Relaxed structures: Cmcm NiB(010) on Pbcm CaNb2O4(100)

8 cells of NiB(010) on 1 of CaNb2O4(100), with [100] along [001]; the film is strained by +0.4% and +0.3% in the plane and −0.1% along its normal. The learned potential PET-MAD placed the film on the substrate, for up to three pairs of terminations. DFT then relaxed up to 6 Å on each side of the interface, with the rest of the substrate held and the rest of the film rigid, and the same atoms of each slab alone.

The interface (48 B, 20 Ca, 40 Nb, 48 Ni and 80 O atoms), relaxed in r2SCAN+rVV10:
236
Lattice="5.8308 0 0 0 11.8797 0 0 0 51.2" pbc="T T F"
Nb 1.459 8.869 6.85
Nb 4.375 8.962 6.849
O 2.969 7.565 7.522
O 5.784 7.565 7.521
O 0.051 10.262 7.525
O 2.867 10.26 7.526
Ca 4.377 5.954 8.617
Ca 1.462 11.871 8.625
Nb 0 8.913 9.266
Nb 2.916 8.912 9.266
O 1.456 1.699 10.023
O 4.369 4.249 10.023
O 4.37 1.692 10.059
O 1.453 4.255 10.056
O 1.458 7.647 10.084
O 4.374 7.618 10.079
O 1.457 10.205 10.083
O 4.372 10.175 10.091
Nb 2.914 2.973 10.781
Nb 5.829 2.974 10.781
Ca 4.374 0.062 11.57
Ca 1.458 5.883 11.57
Nb 1.457 8.948 11.761
Nb 4.373 8.873 11.761
O 0.023 1.648 12.486
O 2.896 1.648 12.487
O 2.937 4.294 12.488
O 5.81 4.294 12.488
O 0.022 7.573 12.584
O 2.896 7.572 12.585
O 2.937 10.247 12.587
O 5.809 10.247 12.587
Nb 4.373 2.925 13.339
Nb 1.458 3.014 13.339
Ca 4.373 5.983 13.501
Ca 1.458 11.837 13.501
Nb 0 8.91 14.273
Nb 2.915 8.91 14.273
O 1.458 1.704 14.992
O 4.373 1.661 15.023
O 4.373 4.236 14.992
O 1.458 4.279 15.023
O 1.458 7.644 15.127
O 4.373 7.601 15.096
O 1.458 10.219 15.096
O 4.373 10.176 15.127
Nb 0 2.97 15.846
Nb 2.915 2.97 15.846
Ca 4.373 0.043 16.617
Ca 1.458 5.897 16.617
Nb 4.373 8.865 16.78
Nb 1.458 8.954 16.78
O 0.027 1.637 17.545
O 2.888 1.637 17.545
O 2.942 4.303 17.545
O 5.804 4.303 17.545
O 0.027 7.576 17.622
O 2.888 7.576 17.622
O 2.942 10.243 17.622
O 5.804 10.243 17.622
Nb 4.373 2.925 18.387
Nb 1.458 3.014 18.387
Ca 4.373 5.983 18.55
Ca 1.458 11.837 18.55
Nb 0 8.91 19.321
Nb 2.915 8.91 19.321
O 1.458 1.704 20.04
O 4.373 4.236 20.04
O 4.373 1.661 20.071
O 1.458 4.279 20.071
O 4.373 7.601 20.145
O 1.458 10.219 20.145
O 1.458 7.644 20.175
O 4.373 10.176 20.175
Nb 0 2.97 20.894
Nb 2.915 2.97 20.894
Ca 4.373 0.043 21.666
Ca 1.458 5.897 21.666
Nb 4.373 8.865 21.828
Nb 1.458 8.954 21.828
O 0.027 1.637 22.593
O 2.888 1.637 22.593
O 2.942 4.303 22.593
O 5.804 4.303 22.593
O 0.027 7.576 22.671
O 2.888 7.576 22.671
O 2.942 10.243 22.671
O 5.804 10.243 22.671
Nb 4.373 2.925 23.436
Nb 1.458 3.014 23.436
Ca 4.373 5.983 23.598
Ca 1.458 11.837 23.598
Nb 0 8.91 24.37
Nb 2.915 8.91 24.37
O 1.458 1.704 25.089
O 4.373 1.661 25.12
O 4.373 4.236 25.089
O 1.458 4.279 25.12
O 1.458 7.644 25.224
O 4.373 7.601 25.193
O 1.458 10.219 25.193
O 4.373 10.176 25.224
Nb 0 2.97 25.943
Nb 2.915 2.97 25.943
Ca 4.373 0.043 26.714
Ca 1.458 5.897 26.714
Nb 4.373 8.865 26.877
Nb 1.458 8.954 26.877
O 0.026 1.631 27.608
O 2.889 1.631 27.608
O 2.941 4.308 27.608
O 5.804 4.308 27.608
O 0.026 7.602 27.733
O 2.889 7.602 27.733
O 2.941 10.218 27.733
O 5.805 10.218 27.733
Nb 4.373 2.923 28.43
Nb 1.457 3.015 28.43
Ca 4.373 6.017 28.644
Ca 1.458 11.802 28.644
Nb 0 8.91 29.487
Nb 2.916 8.91 29.487
O 4.373 1.65 30.118
O 1.457 1.713 30.065
O 4.373 4.225 30.064
O 1.457 4.289 30.116
O 1.458 7.641 30.229
O 4.373 7.633 30.168
O 1.458 10.186 30.169
O 4.373 10.179 30.229
Nb -0.001 2.969 30.884
Nb 2.915 2.969 30.884
Ca 1.457 5.979 31.755
Ca 4.372 11.841 31.756
O 0.041 4.248 32.547
O 2.872 4.248 32.547
O 2.957 1.696 32.554
O 5.787 1.696 32.554
Nb 1.457 2.917 33.375
Nb 4.372 3.031 33.375
Ni 2.921 1.432 35.263
Ni 5.815 1.432 35.263
Ni 0.006 4.496 35.268
Ni 2.9 4.496 35.268
Ni 0.01 7.428 35.254
Ni 2.896 7.427 35.254
Ni 2.925 10.382 35.255
Ni 5.812 10.383 35.255
B 1.453 2.961 35.721
B 4.368 2.967 35.721
B 1.453 5.948 35.701
B 4.369 5.942 35.708
B 1.453 8.907 35.663
B 4.368 8.903 35.663
B 1.453 11.867 35.709
B 4.368 11.861 35.701
B 1.453 1.479 36.735
B 4.368 1.476 36.745
B 1.453 4.454 36.747
B 4.368 4.452 36.738
B 1.453 7.431 36.709
B 4.368 7.43 36.689
B 1.453 10.38 36.69
B 4.368 10.379 36.709
Ni 2.911 0.01 37.322
Ni 5.826 0.01 37.322
Ni 2.911 5.92 37.322
Ni 5.826 5.92 37.322
Ni 2.911 8.904 37.314
Ni 5.826 8.905 37.314
Ni 2.911 2.964 37.351
Ni 5.826 2.964 37.351
Ni 1.453 1.47 38.819
Ni 4.369 1.469 38.819
Ni 1.453 4.462 38.82
Ni 4.369 4.46 38.819
Ni 1.453 7.416 38.795
Ni 4.369 7.417 38.793
Ni 1.453 10.394 38.793
Ni 4.369 10.395 38.795
B 2.91 2.965 39.395
B 5.825 2.965 39.395
B 2.91 5.941 39.391
B 5.825 5.941 39.391
B 2.91 8.905 39.38
B 5.825 8.905 39.38
B 2.909 11.869 39.39
B 5.826 11.869 39.39
B 2.911 1.48 40.386
B 5.826 1.48 40.386
B 2.911 4.45 40.386
B 5.826 4.45 40.386
B 2.911 7.42 40.386
B 5.826 7.42 40.386
B 2.911 10.39 40.386
B 5.826 10.39 40.386
Ni 1.451 2.965 40.945
Ni 4.366 2.965 40.945
Ni 1.451 5.935 40.945
Ni 4.366 5.935 40.945
Ni 1.451 8.905 40.945
Ni 4.366 8.905 40.945
Ni 1.451 11.875 40.945
Ni 4.366 11.875 40.945
Ni 2.909 1.48 42.431
Ni 5.825 1.48 42.431
Ni 2.909 4.45 42.431
Ni 5.825 4.45 42.431
Ni 2.909 7.42 42.431
Ni 5.825 7.42 42.431
Ni 2.909 10.39 42.431
Ni 5.825 10.39 42.431
B 1.454 2.966 43.039
B 4.37 2.966 43.039
B 1.454 5.936 43.039
B 4.37 5.936 43.039
B 1.454 8.906 43.039
B 4.37 8.906 43.039
B 1.454 11.876 43.039
B 4.37 11.876 43.039
B 1.454 1.481 44.063
B 4.369 1.481 44.063
B 1.454 4.451 44.063
B 4.369 4.451 44.063
B 1.454 7.421 44.063
B 4.369 7.421 44.063
B 1.454 10.391 44.063
B 4.369 10.391 44.063
Ni 2.913 2.966 44.471
Ni 5.828 2.966 44.471
Ni 2.913 5.936 44.471
Ni 5.828 5.936 44.471
Ni 2.913 8.906 44.471
Ni 5.828 8.906 44.471
Ni 2.913 11.876 44.471
Ni 5.828 11.876 44.471

The strained slab of Cmcm NiB(010) alone (48 B and 48 Ni atoms), relaxed in r2SCAN+rVV10:
96
Lattice="5.8308 0 0 0 11.8797 0 0 0 22.4" pbc="T T F"
Ni 2.911 1.475 6.618
Ni 5.826 1.475 6.618
Ni 2.911 4.445 6.618
Ni 5.826 4.445 6.618
Ni 2.911 7.415 6.618
Ni 5.826 7.415 6.618
Ni 2.911 10.385 6.618
Ni 5.826 10.385 6.618
B 1.454 2.96 7.003
B 4.369 2.96 7.003
B 1.454 5.93 7.003
B 4.369 5.93 7.003
B 1.454 8.9 7.003
B 4.369 8.9 7.003
B 1.454 11.87 7.003
B 4.369 11.87 7.003
B 1.453 1.475 8.029
B 4.369 1.475 8.029
B 1.453 4.445 8.029
B 4.369 4.445 8.029
B 1.453 7.415 8.029
B 4.369 7.415 8.029
B 1.453 10.385 8.029
B 4.369 10.385 8.029
Ni 2.912 2.96 8.651
Ni 5.827 2.96 8.651
Ni 2.912 5.93 8.651
Ni 5.827 5.93 8.651
Ni 2.912 8.9 8.651
Ni 5.827 8.9 8.651
Ni 2.912 11.87 8.651
Ni 5.827 11.87 8.651
Ni 1.454 1.475 10.125
Ni 4.369 1.475 10.125
Ni 1.454 4.445 10.125
Ni 4.369 4.445 10.125
Ni 1.454 7.415 10.125
Ni 4.369 7.415 10.125
Ni 1.454 10.384 10.125
Ni 4.369 10.384 10.125
B 2.911 2.96 10.703
B 5.826 2.96 10.703
B 2.911 5.93 10.703
B 5.826 5.93 10.703
B 2.911 8.9 10.703
B 5.826 8.9 10.703
B 2.911 11.869 10.703
B 5.826 11.869 10.703
B 2.912 1.475 11.699
B 5.827 1.475 11.699
B 2.912 4.445 11.699
B 5.827 4.445 11.699
B 2.912 7.415 11.699
B 5.827 7.415 11.699
B 2.912 10.384 11.699
B 5.827 10.384 11.699
Ni 1.452 2.96 12.258
Ni 4.367 2.96 12.258
Ni 1.452 5.93 12.258
Ni 4.367 5.93 12.258
Ni 1.452 8.9 12.258
Ni 4.367 8.9 12.258
Ni 1.452 11.869 12.258
Ni 4.367 11.869 12.258
Ni 2.91 1.475 13.744
Ni 5.825 1.475 13.744
Ni 2.91 4.445 13.744
Ni 5.825 4.445 13.744
Ni 2.91 7.415 13.744
Ni 5.825 7.415 13.744
Ni 2.91 10.385 13.744
Ni 5.825 10.385 13.744
B 1.455 2.961 14.352
B 4.37 2.961 14.352
B 1.455 5.931 14.352
B 4.37 5.931 14.352
B 1.455 8.9 14.352
B 4.37 8.9 14.352
B 1.455 11.87 14.352
B 4.37 11.87 14.352
B 1.454 1.476 15.375
B 4.37 1.476 15.375
B 1.454 4.446 15.375
B 4.37 4.446 15.375
B 1.454 7.415 15.375
B 4.37 7.415 15.375
B 1.454 10.385 15.375
B 4.37 10.385 15.375
Ni 2.914 2.961 15.784
Ni 5.829 2.961 15.784
Ni 2.914 5.931 15.784
Ni 5.829 5.931 15.784
Ni 2.914 8.901 15.784
Ni 5.829 8.901 15.784
Ni 2.914 11.871 15.784
Ni 5.829 11.871 15.784

The interface (48 B, 20 Ca, 40 Nb, 48 Ni and 80 O atoms), relaxed in r2SCAN+rVV10:
236
Lattice="5.8308 0 0 0 11.8797 0 0 0 51.2" pbc="T T F"
Nb 0 8.914 6.766
Nb 2.915 8.914 6.765
O 1.459 7.575 7.431
O 4.374 7.622 7.406
O 1.456 10.199 7.411
O 4.371 10.25 7.431
Ca 4.371 0.111 9.085
Ca 1.457 5.83 9.08
Nb 1.457 8.943 9.149
Nb 4.372 8.878 9.149
O 0.011 1.627 9.987
O 2.905 1.631 9.986
O 2.923 4.316 9.985
O 5.818 4.312 9.983
O 0.023 7.585 9.97
O 2.891 7.584 9.971
O 2.938 10.239 9.974
O 5.805 10.239 9.974
Nb 4.373 2.925 10.754
Nb 1.458 3.018 10.754
Ca 4.373 5.969 10.917
Ca 1.456 11.853 10.921
Nb 0 8.91 11.687
Nb 2.915 8.911 11.687
O 1.461 1.709 12.405
O 4.375 1.671 12.418
O 4.374 4.231 12.405
O 1.457 4.267 12.419
O 1.459 7.638 12.519
O 4.373 7.604 12.507
O 1.456 10.216 12.51
O 4.372 10.18 12.523
Nb 0 2.97 13.249
Nb 2.915 2.97 13.249
Ca 4.373 0.043 14.02
Ca 1.458 5.897 14.02
Nb 4.373 8.865 14.183
Nb 1.458 8.954 14.183
O 0.027 1.637 14.948
O 2.888 1.637 14.948
O 2.942 4.303 14.948
O 5.804 4.303 14.948
O 0.027 7.576 15.025
O 2.888 7.576 15.025
O 2.942 10.243 15.025
O 5.804 10.243 15.025
Nb 4.373 2.925 15.79
Nb 1.458 3.014 15.79
Ca 4.373 5.983 15.953
Ca 1.458 11.837 15.953
Nb 0 8.91 16.724
Nb 2.915 8.91 16.724
O 1.458 1.704 17.443
O 4.373 4.236 17.443
O 4.373 1.661 17.474
O 1.458 4.279 17.474
O 4.373 7.601 17.548
O 1.458 10.219 17.548
O 1.458 7.644 17.578
O 4.373 10.176 17.578
Nb 0 2.97 18.297
Nb 2.915 2.97 18.297
Ca 4.373 0.043 19.069
Ca 1.458 5.897 19.069
Nb 4.373 8.865 19.231
Nb 1.458 8.954 19.231
O 0.027 1.637 19.996
O 2.888 1.637 19.996
O 2.942 4.303 19.996
O 5.804 4.303 19.996
O 0.027 7.576 20.074
O 2.888 7.576 20.074
O 2.942 10.243 20.074
O 5.804 10.243 20.074
Nb 4.373 2.925 20.839
Nb 1.458 3.014 20.839
Ca 4.373 5.983 21.001
Ca 1.458 11.837 21.001
Nb 0 8.91 21.773
Nb 2.915 8.91 21.773
O 1.458 1.704 22.492
O 4.373 1.661 22.522
O 4.373 4.236 22.492
O 1.458 4.279 22.522
O 1.458 7.644 22.627
O 4.373 7.601 22.596
O 1.458 10.219 22.596
O 4.373 10.176 22.627
Nb 0 2.97 23.346
Nb 2.915 2.97 23.346
Ca 4.373 0.043 24.117
Ca 1.458 5.897 24.117
Nb 4.373 8.865 24.28
Nb 1.458 8.954 24.28
O 0.027 1.637 25.045
O 2.888 1.637 25.045
O 2.942 4.303 25.045
O 5.804 4.303 25.045
O 0.027 7.576 25.122
O 2.888 7.576 25.122
O 2.942 10.243 25.122
O 5.804 10.243 25.122
Nb 4.373 2.925 25.887
Nb 1.458 3.014 25.887
Ca 4.373 5.983 26.05
Ca 1.458 11.837 26.05
Nb 0 8.91 26.821
Nb 2.915 8.91 26.821
O 1.458 1.701 27.518
O 4.373 4.238 27.519
O 4.373 1.655 27.554
O 1.458 4.283 27.555
O 4.373 7.628 27.649
O 1.458 10.191 27.649
O 1.458 7.67 27.689
O 4.373 10.149 27.69
Nb 0 2.969 28.368
Nb 2.915 2.969 28.368
Ca 4.373 0.026 29.173
Ca 1.458 5.912 29.173
Nb 4.373 8.866 29.358
Nb 1.458 8.952 29.358
O 0.029 1.63 30.057
O 2.886 1.63 30.057
O 2.944 4.307 30.057
O 5.801 4.307 30.056
O 0.001 7.575 30.093
O 2.914 7.575 30.093
O 2.916 10.242 30.094
O 5.83 10.242 30.094
Nb 4.373 2.939 30.874
Nb 1.457 2.998 30.874
Ca 4.373 6.085 31.131
Ca 1.458 11.732 31.133
O 1.457 1.7 32.521
O 4.372 4.237 32.518
O 4.372 1.74 32.574
O 1.457 4.197 32.571
Nb 2.914 2.97 33.357
Nb 5.83 2.97 33.357
Ni 1.454 1.442 35.281
Ni 4.369 1.432 35.283
Ni 1.454 4.48 35.287
Ni 4.369 4.464 35.286
Ni 1.454 7.416 35.307
Ni 4.37 7.417 35.307
Ni 1.454 10.374 35.307
Ni 4.37 10.37 35.307
B 2.91 2.955 35.738
B 5.828 2.955 35.738
B 2.917 5.929 35.748
B 5.822 5.929 35.748
B 2.911 8.894 35.708
B 5.827 8.894 35.708
B 0 11.858 35.747
B 2.908 11.859 35.747
B 2.911 7.416 36.743
B 5.827 7.416 36.743
B 2.912 10.372 36.743
B 5.826 10.372 36.743
B 2.913 1.472 36.77
B 5.826 1.472 36.77
B 2.91 4.436 36.773
B 5.829 4.436 36.773
Ni 1.454 0.01 37.359
Ni 4.369 0.005 37.358
Ni 1.454 2.952 37.383
Ni 4.369 2.954 37.384
Ni 1.454 5.903 37.361
Ni 4.369 5.899 37.36
Ni 1.454 8.895 37.36
Ni 4.369 8.893 37.36
Ni 2.912 7.402 38.835
Ni 5.827 7.402 38.835
Ni 2.912 10.386 38.835
Ni 5.827 10.386 38.835
Ni 2.912 1.46 38.856
Ni 5.826 1.46 38.856
Ni 2.911 4.448 38.856
Ni 5.828 4.448 38.856
B 1.453 2.954 39.432
B 4.368 2.954 39.432
B 1.453 5.928 39.43
B 4.368 5.928 39.43
B 1.453 8.894 39.421
B 4.368 8.894 39.421
B 1.453 11.86 39.429
B 4.368 11.859 39.429
B 1.454 1.469 40.425
B 4.37 1.469 40.425
B 1.454 4.439 40.425
B 4.37 4.439 40.425
B 1.454 7.409 40.425
B 4.37 7.409 40.425
B 1.454 10.379 40.425
B 4.37 10.379 40.425
Ni 2.909 2.954 40.984
Ni 5.825 2.954 40.984
Ni 2.909 5.924 40.984
Ni 5.825 5.924 40.984
Ni 2.909 8.894 40.984
Ni 5.825 8.894 40.984
Ni 2.909 11.864 40.984
Ni 5.825 11.864 40.984
Ni 1.452 1.469 42.47
Ni 4.368 1.469 42.47
Ni 1.452 4.439 42.47
Ni 4.368 4.439 42.47
Ni 1.452 7.409 42.47
Ni 4.368 7.409 42.47
Ni 1.452 10.379 42.47
Ni 4.368 10.379 42.47
B 2.913 2.955 43.078
B 5.828 2.955 43.078
B 2.913 5.925 43.078
B 5.828 5.925 43.078
B 2.913 8.895 43.078
B 5.828 8.895 43.078
B 2.913 11.865 43.078
B 5.828 11.865 43.078
B 2.912 1.47 44.101
B 5.827 1.47 44.101
B 2.912 4.44 44.101
B 5.827 4.44 44.101
B 2.912 7.41 44.101
B 5.827 7.41 44.101
B 2.912 10.38 44.101
B 5.827 10.38 44.101
Ni 1.456 2.955 44.51
Ni 4.371 2.955 44.51
Ni 1.456 5.925 44.51
Ni 4.371 5.925 44.51
Ni 1.456 8.895 44.51
Ni 4.371 8.895 44.51
Ni 1.456 11.865 44.51
Ni 4.371 11.865 44.51
